Relaxed structures from a DFT study of the etch step (*Si)2SiCl2 → the surface without it + SiCl2(g) (SiCl2 leaving; once the site has reacted with 1 Cl2) on Si0.5Ge0.5(100)-(2×1), with one Cl on each dimer atom

They can include metastable forms, forms that only their symmetry keeps from distorting, and reference structures, such as a clean host or a free molecule. Many lattices were held, and may come from another functional. Learned potentials proposed many of the starting structures, and made any amorphous part.

A slab (8 Cl, 28 Ge, 16 H and 27 Si atoms), relaxed in r2SCAN+rVV10 with the first 32 atoms held:
79
Lattice="11.0667 0 0 0 11.0667 0 0 0 25" pbc="T T F"
H 3.596 0.844 6.008
H 9.13 0.837 6.006
H 4.704 1.918 6.013
H 10.255 1.961 6.027
H 0.814 3.578 6.035
H 6.37 3.603 6.013
H 1.926 4.693 6.019
H 7.489 4.716 6.039
H 9.122 6.337 6.039
H 3.593 6.368 6
H 4.722 7.494 6.027
H 10.248 7.492 6.04
H 0.82 9.111 6.042
H 6.348 9.117 6.04
H 1.931 10.231 6.012
H 7.464 10.232 6.009
Ge 2.767 0 6.954
Ge 8.3 0 6.954
Si 0 2.767 6.954
Ge 5.533 2.767 6.954
Ge 2.767 5.533 6.954
Si 8.3 5.533 6.954
Si 0 8.3 6.954
Si 5.533 8.3 6.954
Si 1.383 1.383 8.337
Ge 6.917 1.383 8.337
Si 4.15 4.15 8.337
Ge 9.683 4.15 8.337
Si 1.383 6.917 8.337
Si 6.917 6.917 8.337
Ge 4.15 9.683 8.337
Ge 9.683 9.683 8.337
Si 2.729 2.793 9.665
Si 0.053 5.518 9.726
Ge 5.547 5.523 9.721
Ge 2.784 8.249 9.72
Si 8.271 8.292 9.68
Si 5.537 11.049 9.74
Ge 11.057 0.055 9.754
Ge 8.301 2.773 9.776
Ge 4.08 1.38 11.041
Ge 9.666 6.923 11.036
Si 1.422 9.68 10.99
Si 1.383 4.094 11.124
Si 6.923 4.179 11.113
Si 9.677 1.436 11.185
Ge 4.187 6.898 11.223
Ge 6.929 9.643 11.157
Ge 5.498 2.786 12.426
Si 8.274 5.573 12.426
Ge 0.027 8.405 12.387
Si 2.684 11.008 12.394
Ge 8.358 0.001 12.602
Si 0.027 2.732 12.552
Ge 2.762 5.44 12.598
Si 5.584 8.276 12.639
Si 1.1 0.997 13.812
Si 4.138 9.762 13.782
Ge 6.808 1.377 13.929
Ge 9.687 4.242 13.859
Ge 1.293 6.922 13.856
Si 10.085 9.983 13.88
Si 7.039 6.906 13.955
Ge 4.163 4.036 14.064
Si 4.95 0.418 15.131
Ge 3.027 2.002 15.119
Ge 7.835 3.245 15.094
Ge 8.994 8.018 15.093
Ge 2.681 8.441 15.128
Si 6.135 5.022 15.235
Si 10.565 6.087 15.154
Cl 1.455 9.71 16.422
Cl 3.877 7.305 16.522
Cl 5.385 10.91 17.045
Cl 8.494 2.634 17.072
Cl 0.009 5.615 17.076
Cl 8.388 8.416 17.139
Cl 2.57 2.496 17.181
Cl 6.037 5.214 17.274
